Relaxed structures from a DFT study of an O vacancy near the interface of SiO2 on Si(001) (model 3)

They can include metastable forms and reference structures, such as a clean host or a free molecule. Learned potentials proposed many of the starting structures, and made any amorphous part.

A periodic cell (H6O68Si133), relaxed in HSE06:
207
Lattice="10.8886 0 0 0 10.8886 0 0.5359 0.1607 30.0152" pbc="T T T"
O 2.823 8.188 0.178
O 8.318 2.71 0.275
Si 4.417 4.116 0.644
Si 1.669 7.096 0.626
Si 3.941 9.31 0.65
Si 1.3 1.281 0.731
Si 7.253 1.563 0.792
Si 7.471 7.383 0.804
Si 9.16 9.108 0.769
Si 9.436 3.776 0.854
Si 2.837 5.415 1.867
Si 2.832 0.025 1.993
Si 8.333 5.52 2
Si 0.103 8.205 1.99
Si 5.588 8.211 1.966
Si 5.679 2.772 2.072
Si 8.307 10.848 2.115
Si 0.051 2.614 2.187
Si 4.229 1.388 3.345
Si 1.497 4.087 3.331
Si 4.23 6.767 3.283
Si 6.984 4.166 3.419
Si 9.724 6.794 3.399
Si 1.461 9.565 3.371
Si 6.848 9.571 3.426
Si 9.635 1.272 3.536
Si 2.859 2.743 4.707
Si 5.561 5.474 4.741
Si 2.859 8.154 4.655
Si 8.284 8.173 4.705
Si 5.537 0.047 4.779
Si 8.296 2.742 4.774
Si 0.174 5.434 4.75
Si 0.147 10.851 4.832
Si 1.505 1.383 6.103
Si 6.918 1.399 6.124
Si 4.208 4.103 6.091
Si 9.685 4.081 6.109
Si 1.526 6.816 6.082
Si 6.933 6.831 6.094
Si 4.179 9.524 6.075
Si 9.631 9.503 6.125
Si 8.301 5.449 7.433
Si 0.132 8.15 7.442
Si 5.562 8.194 7.448
Si 2.841 10.891 7.447
Si 0.14 2.723 7.476
Si 5.562 2.756 7.462
Si 2.864 5.463 7.468
Si 8.286 10.906 7.466
Si 4.198 1.382 8.787
Si 9.651 1.371 8.841
Si 1.501 4.087 8.822
Si 6.943 4.105 8.813
Si 4.222 6.834 8.836
Si 9.666 6.793 8.797
Si 1.471 9.531 8.802
Si 6.908 9.558 8.821
Si 8.288 8.158 10.122
Si 5.54 0.057 10.161
Si 2.869 2.728 10.175
Si 8.282 2.745 10.195
Si 11.016 5.436 10.164
Si 5.599 5.465 10.178
Si 2.836 8.202 10.181
Si 11.016 10.881 10.179
Si 1.515 1.35 11.523
Si 6.869 1.414 11.548
Si 4.243 4.096 11.53
Si 1.493 6.787 11.517
Si 6.966 6.822 11.538
Si 9.622 9.502 11.491
Si 4.176 9.614 11.531
Si 9.656 4.107 11.552
Si 11.043 2.713 12.835
Si 10.958 8.103 12.835
Si 5.575 8.24 12.792
Si 8.21 10.853 12.796
Si 2.902 5.459 12.874
Si 5.555 2.79 12.988
Si 8.31 5.467 12.951
Si 2.843 10.94 12.984
Si 9.593 1.327 14.05
Si 1.543 4.057 14.189
Si 4.276 6.909 14.17
Si 1.424 9.431 14.161
Si 6.873 9.54 14.233
Si 9.67 6.814 14.348
Si 4.193 1.458 14.408
Si 6.936 4.172 14.368
Si 10.866 10.773 15.381
Si 8.371 2.68 15.514
Si 2.814 8.13 15.535
Si 11.136 5.397 15.574
Si 8.241 8.22 15.628
Si 5.702 5.784 15.662
Si 5.574 10.911 15.659
Si 3.012 3.053 15.768
O 1.045 0.89 16.114
Si 10.099 3.666 16.751
Si 7.245 1.168 16.912
Si 4.018 4.827 16.881
Si 1.941 6.402 16.895
Si 3.998 9.629 16.868
Si 9.389 9.775 16.893
Si 0.801 2.03 17.235
O 2.312 2.635 17.247
Si 6.896 7.154 17.232
O 8.333 10.928 17.46
H 3.077 10.555 17.581
O 6.593 2.101 18.092
H 9.671 4.05 18.108
O 10.098 8.928 18.114
O 4.844 4.183 18.166
O 1.157 7.033 18.213
Si 5.367 8.547 18.371
O 11.171 1.268 18.562
Si 6.165 3.495 18.808
O 7.451 4.499 18.837
O 9.558 6.421 18.89
Si 10.682 7.606 18.875
Si 7.975 6.034 19.089
O 5.987 9.808 19.24
O 4.741 7.518 19.502
Si 10.891 1.226 20.145
O 5.753 3.148 20.315
O 11.073 8.097 20.367
O 9.304 1.143 20.51
O 4.671 0.776 20.738
O 0.62 2.577 20.745
O 7.747 6.303 20.691
Si 5.644 10.383 20.719
O 0.68 10.747 20.704
O 3.209 2.9 21.041
Si 4.559 7.651 21.114
Si 4.694 2.327 21.204
Si 10.93 9.391 21.324
O 1.586 4.93 21.444
O 7.028 10.847 21.384
O 3.048 7.214 21.471
O 4.892 9.187 21.522
Si 8.592 0.186 21.618
Si 1.754 3.31 21.616
O 9.345 9.644 21.565
O 5.548 6.686 21.938
Si 7.037 6.101 22.14
Si 2.342 6.047 22.336
O 6.983 4.545 22.603
O 5.233 2.503 22.72
O 0.772 9.126 22.729
O 8.78 0.846 23.071
O 1.511 2.805 23.125
O 3.491 5.231 23.127
O 7.747 6.933 23.337
O 1.369 6.692 23.442
Si 6.221 3.474 23.558
H 1.968 3.223 23.858
Si 0.673 8.062 23.934
O 10.036 7.733 24.262
O 7.246 2.535 24.373
Si 8.113 1.176 24.494
O 5.35 4.3 24.647
Si 3.948 5.088 24.658
Si 8.594 7.206 24.69
O 7.184 10.805 24.956
O 1.37 8.664 25.241
O 2.764 4.204 25.335
O 4.104 6.54 25.329
O 9.334 1.44 25.517
O 8.737 5.815 25.521
O 7.95 8.358 25.641
O 5.442 8.818 25.752
Si 6.887 9.545 25.938
H 2.86 10.597 25.892
O 0.773 2.687 26.181
Si 4.55 7.637 26.431
Si 2.15 9.431 26.428
Si 10.166 2.229 26.644
Si 2.051 3.562 26.635
O 9.365 3.605 26.983
Si 8.984 5.185 26.992
O 3.23 8.359 27.032
O 3.14 2.615 27.352
O 5.323 4.134 27.433
O 6.933 10.161 27.444
O 1.093 9.94 27.547
O 1.642 4.767 27.618
O 5.396 6.816 27.553
O 10.202 6.015 27.696
O 5.385 1.432 27.767
O 7.618 5.369 27.83
O 10.356 1.172 27.865
Si 4.59 2.811 28.031
Si 6.038 5.435 28.112
Si 6.164 0.215 28.514
Si 0.585 5.518 28.576
Si 11.038 10.761 28.572
O 9.941 9.745 29.209
O 1.385 6.709 29.319
O 5.111 10.181 29.33
H 7.724 7.294 29.388
O 7.22 0.914 29.508
O 4.428 3.118 29.612
O 10.9 4.452 29.635
O 5.786 5.346 29.716
H 2.395 2.395 29.789
O 0.989 0.354 29.861

A periodic cell (H12O137Si266), relaxed in HSE06:
415
Lattice="10.8886 10.8886 0 -10.8886 10.8886 0 0.5359 0.1607 30.0152" pbc="T T T"
O -8.069 8.186 0.174
O 2.821 8.187 0.176
O -2.566 2.702 0.275
O -2.566 13.591 0.273
Si 1.668 7.095 0.625
Si -6.949 9.306 0.646
Si 3.941 9.307 0.646
Si -6.475 15 0.643
Si 4.414 14.998 0.64
Si 1.667 17.982 0.621
Si -9.592 12.163 0.73
Si 1.298 12.163 0.724
Si -3.422 7.374 0.8
Si -1.732 9.103 0.762
Si -3.634 12.446 0.79
Si 7.254 12.445 0.788
Si -3.423 18.261 0.803
Si -1.733 19.99 0.766
Si -1.451 3.77 0.854
Si -1.45 14.66 0.851
Si 2.836 5.413 1.867
Si 2.836 16.301 1.864
Si -2.56 5.512 1.998
Si -5.302 8.205 1.963
Si 0.098 8.203 1.988
Si 5.586 8.205 1.965
Si -8.057 10.909 1.992
Si 2.832 10.911 1.99
Si -2.559 16.4 1.999
Si 0.098 19.09 1.987
Si -2.579 10.842 2.113
Si 8.309 10.842 2.115
Si -5.211 13.651 2.069
Si 5.677 13.651 2.067
Si 0.058 2.614 2.188
Si 0.058 13.5 2.182
Si 1.499 4.085 3.33
Si -6.66 6.762 3.278
Si 4.229 6.762 3.28
Si -6.659 12.269 3.34
Si 4.229 12.271 3.34
Si 1.499 14.972 3.327
Si -3.911 4.159 3.414
Si -1.166 6.787 3.393
Si -9.43 9.56 3.365
Si -4.041 9.566 3.42
Si 1.459 9.563 3.364
Si 6.848 9.566 3.423
Si -3.908 15.047 3.414
Si -1.165 17.675 3.394
Si -1.248 12.157 3.528
Si 9.639 12.157 3.53
Si 0.172 5.43 4.747
Si -5.329 5.469 4.738
Si -8.031 8.149 4.652
Si -2.605 8.167 4.702
Si 2.857 8.151 4.652
Si -8.028 13.624 4.705
Si 2.86 13.626 4.705
Si 0.175 16.316 4.747
Si -5.327 16.357 4.738
Si -2.603 19.055 4.702
Si -2.594 2.736 4.769
Si 0.148 10.847 4.828
Si -5.351 10.929 4.775
Si 5.537 10.931 4.775
Si -2.592 13.624 4.768
Si 0.147 21.734 4.828
Si -1.204 4.075 6.103
Si -3.957 6.824 6.089
Si 1.524 6.812 6.075
Si -6.709 9.518 6.069
Si -1.257 9.497 6.119
Si 4.179 9.52 6.069
Si -9.383 12.263 6.098
Si -3.969 12.28 6.117
Si 1.505 12.265 6.099
Si 6.918 12.281 6.119
Si -6.677 14.983 6.084
Si -1.202 14.962 6.103
Si 4.208 14.986 6.087
Si -3.955 17.712 6.09
Si 1.527 17.697 6.077
Si -1.255 20.384 6.12
Si -2.588 5.442 7.43
Si 0.132 8.144 7.44
Si -5.327 8.187 7.446
Si 5.562 8.187 7.442
Si -8.047 10.883 7.444
Si 2.841 10.885 7.446
Si -2.585 16.33 7.431
Si 0.135 19.03 7.44
Si 0.141 2.716 7.471
Si 2.865 5.457 7.457
Si -2.602 10.899 7.461
Si 8.287 10.899 7.461
Si -5.322 13.636 7.459
Si 0.14 13.605 7.474
Si 5.563 13.639 7.459
Si 2.864 16.346 7.467
Si 1.505 4.083 8.809
Si -1.223 6.786 8.792
Si 4.221 6.823 8.823
Si 1.471 9.526 8.797
Si -3.979 9.552 8.815
Si 6.909 9.55 8.813
Si -6.688 12.261 8.781
Si -1.238 12.251 8.834
Si 4.199 12.265 8.783
Si 9.652 12.252 8.832
Si -3.942 14.984 8.808
Si 1.501 14.969 8.819
Si 6.942 14.987 8.808
Si -1.219 17.673 8.793
Si 4.223 17.715 8.833
Si 1.473 20.411 8.797
Si -2.601 8.153 10.121
Si -2.6 19.039 10.117
Si 0.133 5.429 10.155
Si 2.835 8.188 10.171
Si -5.346 10.936 10.16
Si 0.127 10.875 10.177
Si 5.542 10.938 10.156
Si -8.017 13.613 10.164
Si -2.604 13.624 10.195
Si 2.87 13.61 10.176
Si 8.283 13.626 10.189
Si -5.29 16.345 10.169
Si 0.13 16.317 10.166
Si 5.6 16.346 10.179
Si 2.838 19.082 10.183
Si 0.129 21.762 10.172
Si -1.223 4.097 11.537
Si -3.922 6.816 11.535
Si 1.493 6.779 11.512
Si -1.265 9.496 11.489
Si 9.623 9.496 11.484
Si -6.706 9.602 11.53
Si 4.178 9.597 11.512
Si -9.371 12.237 11.505
Si 1.513 12.234 11.52
Si -4.02 12.295 11.547
Si 6.873 12.294 11.543
Si -6.642 14.975 11.521
Si -1.228 14.984 11.55
Si 4.242 14.979 11.531
Si -3.927 17.702 11.525
Si 1.498 17.666 11.52
Si 0.156 2.7 12.829
Si 0.071 8.096 12.834
Si -5.318 8.222 12.807
Si 5.575 8.232 12.787
Si -2.679 10.845 12.798
Si 8.214 10.845 12.797
Si 0.163 13.6 12.847
Si 0.069 18.985 12.83
Si 2.903 5.446 12.867
Si -2.56 5.462 12.93
Si -2.59 16.342 12.934
Si 2.906 16.339 12.89
Si -8.04 10.946 12.962
Si 2.84 10.913 12.96
Si -5.335 13.673 12.99
Si 5.555 13.668 12.983
Si -1.297 12.211 14.047
Si 9.602 12.2 14.053
Si 1.433 20.334 14.126
Si 1.546 4.042 14.181
Si 4.272 6.898 14.158
Si 1.427 9.422 14.157
Si -4.011 9.528 14.235
Si 6.875 9.532 14.23
Si 1.553 14.941 14.216
Si 4.276 17.781 14.199
Si -1.214 6.804 14.343
Si 6.963 15.053 14.332
Si -1.236 17.686 14.318
Si -6.698 12.337 14.405
Si 4.189 12.304 14.373
Si -3.953 15.055 14.367
Si -0.019 10.773 15.376
Si 10.881 10.756 15.384
Si 2.82 8.122 15.53
Si -2.517 13.558 15.517
Si 8.379 13.566 15.502
Si 2.812 19.066 15.518
Si 0.26 5.386 15.567
Si -5.124 5.767 15.648
Si -2.639 8.212 15.638
Si 8.236 8.197 15.619
Si 0.204 16.28 15.57
Si 5.694 5.78 15.658
Si -5.309 10.903 15.659
Si 5.573 10.904 15.657
Si 3.007 3.041 15.767
Si 3.031 13.867 15.753
O 1.056 0.874 16.119
O 1.044 11.8 16.085
Si -0.777 3.657 16.739
Si -0.799 14.548 16.765
Si 4.011 4.821 16.876
Si 1.949 6.395 16.891
Si -6.877 9.631 16.879
Si 3.992 9.629 16.865
Si -1.489 9.775 16.895
Si 9.38 9.757 16.881
Si -3.645 12.049 16.911
Si 7.26 12.048 16.897
Si 4.21 15.528 16.858
Si 1.776 17.45 16.872
Si 0.804 2.017 17.236
Si 6.876 7.155 17.23
Si 0.806 12.919 17.231
O 2.322 13.508 17.243
O 2.314 2.627 17.25
Si -3.967 7.133 17.252
O 8.336 10.915 17.409
O 3.001 16.503 17.409
O -2.551 10.925 17.461
H -7.782 10.563 17.604
H 3.06 10.561 17.556
H -1.191 4.05 18.097
O -0.776 8.931 18.116
O -4.302 12.981 18.09
H -1.231 14.935 18.121
O 5.012 14.913 18.134
O 1.174 7.037 18.208
O 6.744 12.907 18.183
O -6.058 15.06 18.162
O 1.035 18.082 18.175
O -0.922 19.874 18.202
Si -5.506 8.533 18.375
Si 5.355 8.555 18.377
O 0.291 12.136 18.547
O 0.281 1.262 18.565
Si -4.738 14.373 18.806
O -3.457 15.382 18.839
O -3.332 4.462 18.89
O -1.298 6.427 18.916
Si -0.181 7.616 18.88
Si 6.31 14.306 18.864
O -1.377 17.324 18.915
Si -0.308 18.553 18.923
Si -2.873 6.019 19.117
Si -2.957 16.921 19.095
O -4.891 9.809 19.23
O 5.97 9.819 19.245
O -6.119 7.519 19.52
O 4.739 7.522 19.51
Si -0.012 1.227 20.147
Si 0.037 12.126 20.137
O -5.153 14.029 20.313
O 0.219 8.115 20.366
O 5.849 14.005 20.366
O 0.12 18.997 20.417
O 9.288 12.035 20.505
O -1.546 12.065 20.522
O 0.602 2.581 20.744
O -3.125 6.302 20.712
Si -5.224 10.387 20.711
Si 5.628 10.392 20.726
O -10.226 10.753 20.721
O 0.71 10.762 20.71
O -6.218 11.654 20.735
O 0.683 13.481 20.695
O -3.191 17.193 20.694
O 4.662 11.681 20.755
O -7.696 13.772 21.041
O 3.268 13.854 21.018
Si -6.306 7.657 21.127
Si 4.544 7.66 21.121
Si -6.208 13.203 21.203
Si 4.728 13.23 21.222
Si 0.063 9.407 21.322
O 1.58 4.927 21.441
O 7.013 10.849 21.393
O -3.837 10.879 21.351
O 1.6 15.844 21.429
Si 0.019 20.301 21.367
O 3.032 7.217 21.468
O -5.948 9.188 21.534
O 4.868 9.198 21.523
O -1.525 9.662 21.544
O 3.064 18.134 21.486
Si 1.741 3.307 21.615
O 9.331 9.678 21.634
Si -2.275 11.094 21.608
Si 8.572 11.103 21.632
Si 1.797 14.226 21.583
O -5.332 6.678 21.953
O 5.524 6.703 21.965
Si -3.842 6.101 22.158
Si -3.88 16.992 22.151
Si 2.331 6.048 22.334
Si 2.349 16.957 22.331
O -3.892 4.548 22.634
O -3.934 15.434 22.604
O 0.775 9.138 22.736
O -5.67 13.381 22.719
O 5.233 13.401 22.751
O 0.772 20.035 22.76
O 1.494 2.807 23.125
O 3.48 5.234 23.128
O -2.104 11.732 23.073
O 8.742 11.805 23.067
O 1.549 13.696 23.083
O 3.49 16.135 23.128
O -3.133 6.944 23.348
O -3.153 17.816 23.343
O 1.355 6.694 23.438
O 1.37 17.591 23.438
Si -4.685 14.354 23.558
Si 6.217 14.377 23.59
H 1.983 14.119 23.828
H 1.947 3.23 23.858
Si 0.675 8.07 23.937
Si 0.669 18.951 23.948
O -0.85 7.753 24.277
O -0.858 18.612 24.258
O -3.651 13.418 24.365
O 7.223 13.44 24.433
Si -2.781 12.062 24.491
Si 8.096 12.082 24.511
O -5.557 15.175 24.649
Si 3.936 5.085 24.658
Si -2.288 7.214 24.701
O 5.343 15.218 24.662
Si 3.934 15.992 24.661
Si -2.3 18.091 24.691
O -3.708 10.801 24.952
O 7.183 10.803 24.951
O 1.385 8.664 25.24
O 2.746 4.205 25.331
O 4.1 6.534 25.334
O 2.752 15.096 25.326
O 4.076 17.442 25.339
O 1.354 19.533 25.269
O -2.142 5.818 25.524
O -1.565 12.328 25.519
O 9.327 12.324 25.528
O -2.159 16.7 25.523
O 7.951 8.358 25.641
O -2.938 8.358 25.655
O 5.441 8.813 25.748
O -5.449 8.817 25.754
Si -4.004 9.545 25.939
Si 6.885 9.544 25.934
H -8.046 10.594 25.88
H 2.868 10.598 25.904
O 0.767 2.68 26.183
O 0.769 13.57 26.171
Si -6.345 7.643 26.439
Si 4.551 7.633 26.433
Si -8.746 9.432 26.437
Si 2.157 9.43 26.433
Si 2.043 3.559 26.634
Si -0.725 13.115 26.643
Si 2.045 14.447 26.625
Si -0.728 2.228 26.652
O -1.524 3.606 26.988
Si -1.905 5.186 26.995
O -7.655 8.374 27.048
O 3.235 8.357 27.038
O -1.522 14.492 26.985
Si -1.906 16.071 26.994
O -7.751 13.503 27.346
O 3.137 13.502 27.34
O -3.958 10.165 27.443
O 6.93 10.162 27.44
O -5.567 15.022 27.433
O 5.321 15.021 27.432
O 1.095 9.937 27.548
O 1.636 4.763 27.617
O -5.499 6.815 27.555
O 5.4 6.814 27.554
O 1.636 15.649 27.612
O 1.095 20.839 27.559
O -0.69 6.017 27.704
O -0.688 16.904 27.694
O -3.274 5.371 27.826
O -5.508 12.321 27.768
O 5.38 12.319 27.767
O -3.27 16.252 27.834
O -0.532 12.057 27.863
O 10.35 12.063 27.876
Si -6.304 13.7 28.029
Si 4.584 13.698 28.026
Si -4.851 16.32 28.113
Si 6.034 16.322 28.11
Si -4.729 11.104 28.513
Si 6.161 11.102 28.511
Si 0.584 5.516 28.578
Si 0.146 10.755 28.57
Si 11.028 10.761 28.581
Si 0.584 16.404 28.572
O -0.953 9.737 29.202
O 9.931 9.737 29.206
O 1.388 6.706 29.316
O -5.781 10.181 29.328
O 5.11 10.179 29.327
O 1.388 17.594 29.311
H -3.171 7.284 29.385
H -3.171 18.172 29.388
O -3.671 11.803 29.506
O 7.219 11.802 29.503
O 0.012 4.451 29.637
O -6.473 14.009 29.61
O 4.415 14.007 29.607
O 0.009 15.341 29.632
O -5.103 16.23 29.718
O 5.786 16.229 29.715
H 2.388 2.374 29.771
H 2.388 13.268 29.77
O -9.923 11.235 29.881
O 0.977 11.233 29.867
